Relaxed structures: I4/mmm In(110) on P41212 TeO2(101)

4 cells of In(110) on 1 of TeO2(101), with [001] along [010]; the film is strained by +1.2% and −4.0% in the plane and +3.3% along its normal. The learned potential PET-MAD placed the film on the substrate, for up to three pairs of terminations. DFT then relaxed up to 6 Å on each side of the interface, with the rest of the substrate held and the rest of the film rigid, and the same atoms of each slab alone.

The interface (In20O40Te20), relaxed in r2SCAN+rVV10:
80
Lattice="4.7759 0 0 0 8.9761 0 0 0 44.8" pbc="T T F"
O 3.868 0.232 6.853
Te 4.733 7.467 6.955
O 0.721 5.413 7.096
O 4.028 2.971 7.354
Te 2.676 1.696 7.683
O 3.372 6.709 8.033
O 1.035 8.15 8.442
Te 0.17 4.393 8.578
O 1.564 3.124 8.834
O 3.112 1.051 9.421
O 1.621 5.573 9.725
Te 2.272 7.318 9.716
Te 4.685 1.395 10.865
O 0.658 7.744 11.026
O 4.13 3.183 11.077
O 3.628 5.796 11.584
Te 2.497 4.29 11.886
O 3.543 0.507 12.089
O 1.155 1.86 12.509
Te 0.109 7.053 12.712
O 1.233 5.567 12.999
O 1.731 8.14 13.523
O 3.044 3.693 13.588
Te 2.279 0.957 13.723
Te 4.667 3.952 14.919
O 0.656 1.215 15.054
O 4.119 5.744 15.119
O 3.62 8.317 15.643
Te 2.497 6.831 15.93
O 3.543 3.049 16.133
O 1.155 4.401 16.553
Te 0.109 0.618 16.756
O 1.233 8.109 17.043
O 1.731 1.705 17.566
O 3.044 6.234 17.632
Te 2.279 3.498 17.767
Te 4.667 6.493 18.963
O 0.656 3.756 19.098
O 4.119 8.285 19.163
O 3.62 1.882 19.686
Te 2.497 0.396 19.974
O 3.543 5.59 20.177
O 1.155 6.942 20.596
Te 0.119 3.163 20.806
O 1.242 1.68 21.106
O 1.739 4.241 21.588
O 3.028 8.747 21.684
Te 2.288 6.03 21.799
Te 4.658 0.028 23.026
O 0.668 6.297 23.154
O 4.028 1.845 23.252
O 3.587 4.433 23.737
Te 2.505 2.857 24.07
O 3.727 8.084 24.325
O 1.345 0.603 24.488
Te 4.684 5.79 24.792
O 1.115 4.384 25.32
O 3.04 2.457 25.808
O 1.582 6.899 25.835
Te 1.878 8.791 26.165
In 1.966 5.153 27.324
In 4.349 3.073 27.455
In 4.392 0.181 28.101
In 4.372 6.176 28.902
In 2.128 1.675 29.985
In 4.513 3.698 30.714
In 2.047 6.231 30.872
In 4.521 8.698 31.012
In 4.363 1.886 33.17
In 1.975 4.13 33.17
In 4.363 6.374 33.17
In 1.975 8.618 33.17
In 1.974 1.88 35.538
In 4.362 4.124 35.538
In 1.974 6.368 35.538
In 4.362 8.612 35.538
In 4.361 1.882 37.932
In 1.973 4.126 37.932
In 4.361 6.37 37.932
In 1.973 8.614 37.932

The strained slab of I4/mmm In(110) alone (In20), relaxed in r2SCAN+rVV10:
20
Lattice="4.7759 0 0 0 8.9761 0 0 0 23.04" pbc="T T F"
In 1.837 0.554 6.758
In 4.225 2.798 6.758
In 1.837 5.042 6.758
In 4.225 7.286 6.758
In 4.226 0.553 9.18
In 1.838 2.797 9.18
In 4.226 5.041 9.18
In 1.838 7.285 9.18
In 1.84 0.553 11.52
In 4.228 2.797 11.52
In 1.84 5.041 11.52
In 4.228 7.285 11.52
In 4.227 0.547 13.888
In 1.839 2.791 13.888
In 4.227 5.035 13.888
In 1.839 7.279 13.888
In 1.839 0.549 16.282
In 4.227 2.793 16.282
In 1.839 5.037 16.282
In 4.227 7.282 16.282
